Relaxed structures: Pnma PtSi(101) on Pmmn TaNi3(100)

3 cells of PtSi(101) on 4 of TaNi3(100), with [1-1-1] along [001]; the film is strained by +2.1% and +0.5% in the plane and −1.1% along its normal. The learned potential PET-MAD placed the film on the substrate, for up to three pairs of terminations. DFT then relaxed up to 6 Å on each side of the interface, with the rest of the substrate held and the rest of the film rigid, and the same atoms of each slab alone.

The interface (72 Ni, 36 Pt, 36 Si and 24 Ta atoms), relaxed in r2SCAN+rVV10:
168
Lattice="-8.9857 0 0 -4.4928 -10.0858 0 0 0 36" pbc="T T F"
Ni -11.958 -8.786 6.542
Ni -7.466 -8.786 6.542
Ni -9.75 -7.564 6.533
Ni -5.258 -7.564 6.533
Ni -7.465 -6.34 6.54
Ni -2.973 -6.34 6.54
Ni -7.466 -3.743 6.542
Ni -2.973 -3.743 6.542
Ni -9.75 -2.521 6.533
Ni -5.258 -2.521 6.533
Ni -7.466 -1.297 6.54
Ni -2.973 -1.297 6.54
Ta -9.671 -10.084 6.602
Ta -5.178 -10.084 6.602
Ta -9.671 -5.042 6.602
Ta -5.178 -5.042 6.602
Ni -10.515 -8.83 8.609
Ni -6.022 -8.83 8.609
Ta -8.311 -7.563 8.591
Ta -3.818 -7.563 8.591
Ni -10.515 -6.299 8.608
Ni -6.023 -6.299 8.608
Ni -8.197 -5.042 8.601
Ni -3.704 -5.042 8.601
Ni -10.515 -3.787 8.609
Ni -6.022 -3.787 8.609
Ta -8.311 -2.52 8.591
Ta -3.818 -2.52 8.591
Ni -6.023 -1.256 8.608
Ni -1.53 -1.256 8.608
Ni -8.197 0.001 8.601
Ni -3.704 0.001 8.601
Ta -9.665 -10.085 10.705
Ta -5.172 -10.085 10.705
Ni -11.944 -8.829 10.696
Ni -7.451 -8.829 10.696
Ni -9.798 -7.564 10.7
Ni -5.305 -7.564 10.7
Ni -7.451 -6.3 10.696
Ni -2.958 -6.3 10.696
Ta -9.665 -5.042 10.705
Ta -5.172 -5.042 10.705
Ni -7.451 -3.786 10.696
Ni -2.958 -3.786 10.696
Ni -9.798 -2.521 10.7
Ni -5.305 -2.521 10.7
Ni -7.451 -1.257 10.696
Ni -2.958 -1.257 10.696
Ni -12.652 -10.084 12.796
Ni -10.521 -8.813 12.802
Ni -6.028 -8.819 12.796
Ta -8.312 -7.566 12.805
Ta -3.818 -7.564 12.8
Ni -10.521 -6.313 12.8
Ni -6.037 -6.32 12.788
Ni -8.164 -5.043 12.791
Ni -3.661 -5.043 12.785
Ni -10.524 -3.773 12.806
Ni -6.036 -3.765 12.797
Ta -8.312 -2.517 12.804
Ta -3.815 -2.52 12.811
Ni -6.018 -1.264 12.797
Ni -1.533 -1.271 12.804
Ni -3.663 -0.004 12.801
Ta -5.168 -5.063 14.825
Ta -9.639 -10.079 14.876
Ni -11.929 -8.819 14.92
Ni -7.428 -8.827 14.912
Ni -9.767 -7.573 14.933
Ni -5.276 -7.577 14.92
Ni -7.462 -6.311 14.908
Ni -2.96 -6.328 14.912
Ta -9.664 -5.068 14.873
Ni -7.452 -3.793 14.905
Ni -2.952 -3.803 14.925
Ni -9.774 -2.535 14.914
Ni -5.255 -2.517 14.902
Ni -7.417 -1.258 14.892
Ni -2.935 -1.297 14.932
Ta -0.679 -0.006 14.866
Ni -3.699 -5.021 16.925
Ni -10.463 -3.83 16.914
Ni -5.956 -3.816 16.854
Ni -3.643 -0.061 16.907
Ni -8.134 -0.013 16.899
Ni -10.495 -8.865 17.021
Ni -5.996 -8.858 17.023
Ta -8.253 -7.627 16.99
Ta -3.81 -7.59 16.99
Ni -10.528 -6.329 17.023
Ni -6.029 -6.319 16.953
Ni -8.168 -4.985 16.96
Ta -8.223 -2.483 16.991
Ni -5.925 -1.239 16.959
Ni -1.429 -1.226 16.968
Ta -3.703 -2.542 17.101
Si -5.315 -5.013 18.72
Si -6.928 -0.338 18.899
Pt -4.685 -9.459 19.117
Pt -9.178 -9.442 19.124
Si -9.935 -7.093 19.117
Pt -7.573 -6.071 19.171
Pt -3.157 -6.026 19.2
Si -8.491 -3.807 19.224
Pt -6.209 -2.693 19.166
Pt -1.75 -2.688 19.189
Si -6.867 -8.454 19.474
Si -3.946 -1.741 19.793
Si -4.281 -7.6 20.572
Si -1.234 -0.883 20.637
Si -2.837 -4.196 20.661
Si -10.163 -9.035 21.282
Si -8.577 -5.684 21.317
Si -7.16 -2.287 21.307
Pt -12.378 -10.041 21.528
Pt -7.915 -10.039 21.509
Pt -10.803 -6.684 21.505
Pt -9.38 -3.343 21.537
Pt -6.397 -6.804 21.553
Pt -4.895 -3.212 21.599
Pt -4.241 -7.618 23.041
Pt -1.286 -0.898 23.045
Pt -8.768 -7.668 23.097
Si -5.036 -5.288 23.136
Pt -7.236 -4.298 23.071
Pt -2.772 -4.272 23.062
Pt -5.783 -0.89 23.102
Si -6.524 -8.639 23.179
Si -3.542 -1.89 23.197
Si -12.45 -10.001 23.896
Si -10.952 -6.639 23.896
Si -9.455 -3.277 23.896
Si -9.795 -9.199 24.634
Si -8.297 -5.837 24.634
Si -6.8 -2.475 24.634
Si -5.205 -7.219 25.361
Si -3.708 -3.857 25.361
Si -2.21 -0.495 25.361
Pt -11.967 -8.203 25.457
Pt -7.449 -8.233 25.515
Pt -5.951 -4.871 25.515
Pt -10.469 -4.841 25.457
Pt -8.972 -1.479 25.457
Pt -4.454 -1.51 25.515
Pt -9.813 -9.188 26.994
Pt -5.247 -9.216 27.019
Pt -3.749 -5.854 27.019
Pt -8.315 -5.827 26.994
Pt -6.818 -2.465 26.994
Pt -2.251 -2.492 27.019
Si -10.487 -6.869 27.238
Si -8.99 -3.507 27.238
Si -7.492 -0.145 27.238
Si -7.355 -8.277 27.954
Si -5.857 -4.915 27.954
Si -4.359 -1.553 27.954
Si -4.678 -7.462 28.826
Si -3.181 -4.1 28.826
Si -1.683 -0.738 28.826
Pt -8.362 -9.843 29.344
Pt -6.864 -6.481 29.344
Pt -5.367 -3.119 29.344
Pt -12.782 -9.879 29.381
Pt -11.284 -6.517 29.381
Pt -9.787 -3.155 29.381
Si -10.604 -8.835 29.476
Si -9.106 -5.474 29.476
Si -7.608 -2.112 29.476

The strained slab of Pnma PtSi(101) alone (36 Pt and 36 Si atoms), relaxed in r2SCAN+rVV10:
72
Lattice="-8.9857 0 0 -4.4928 -10.0858 0 0 0 24" pbc="T T F"
Si -8.596 -3.493 6.625
Pt -9.281 -9.228 6.945
Si -9.883 -6.908 6.875
Pt -7.796 -5.652 6.918
Pt -6.41 -2.641 6.934
Si -6.938 -0.297 6.878
Pt -3.216 -5.982 7.049
Pt -1.806 -2.61 6.955
Pt -4.749 -9.442 7.054
Si -5.421 -5.057 7.55
Si -3.991 -1.685 7.53
Si -6.952 -8.497 7.556
Si -4.3 -7.57 8.342
Si -2.789 -4.143 8.379
Si -1.338 -0.884 8.409
Si -10.136 -9.014 9.087
Si -8.648 -5.614 9.081
Si -7.176 -2.296 9.094
Pt -12.296 -10.054 9.329
Pt -10.796 -6.713 9.326
Pt -6.471 -6.703 9.254
Pt -9.357 -3.307 9.341
Pt -4.945 -3.282 9.308
Pt -7.954 -10.06 9.353
Pt -4.218 -7.608 10.79
Pt -2.731 -4.264 10.814
Pt -1.216 -0.892 10.832
Pt -8.694 -7.678 10.887
Pt -7.197 -4.314 10.873
Pt -5.707 -0.945 10.89
Si -6.458 -8.636 10.97
Si -4.971 -5.282 10.97
Si -3.469 -1.925 10.992
Si -12.393 -10.015 11.679
Si -10.896 -6.653 11.679
Si -9.398 -3.291 11.679
Si -9.738 -9.213 12.417
Si -8.24 -5.851 12.417
Si -6.743 -2.489 12.417
Si -5.149 -7.233 13.145
Si -3.651 -3.871 13.145
Si -2.153 -0.509 13.145
Pt -11.91 -8.217 13.241
Pt -10.412 -4.855 13.241
Pt -8.915 -1.493 13.241
Pt -7.392 -8.247 13.299
Pt -5.894 -4.885 13.299
Pt -4.397 -1.524 13.299
Pt -9.756 -9.203 14.777
Pt -5.19 -9.23 14.802
Pt -3.692 -5.868 14.802
Pt -8.258 -5.841 14.777
Pt -6.761 -2.479 14.777
Pt -2.195 -2.506 14.802
Si -10.431 -6.883 15.021
Si -8.933 -3.521 15.021
Si -7.435 -0.159 15.021
Si -7.298 -8.291 15.738
Si -5.8 -4.929 15.738
Si -4.303 -1.567 15.738
Si -4.622 -7.476 16.61
Si -3.124 -4.114 16.61
Si -1.626 -0.752 16.61
Pt -8.305 -9.857 17.127
Pt -6.807 -6.495 17.127
Pt -5.31 -3.133 17.127
Pt -12.725 -9.893 17.164
Pt -11.227 -6.531 17.164
Pt -9.73 -3.169 17.164
Si -10.547 -8.85 17.259
Si -9.049 -5.488 17.259
Si -7.552 -2.126 17.259
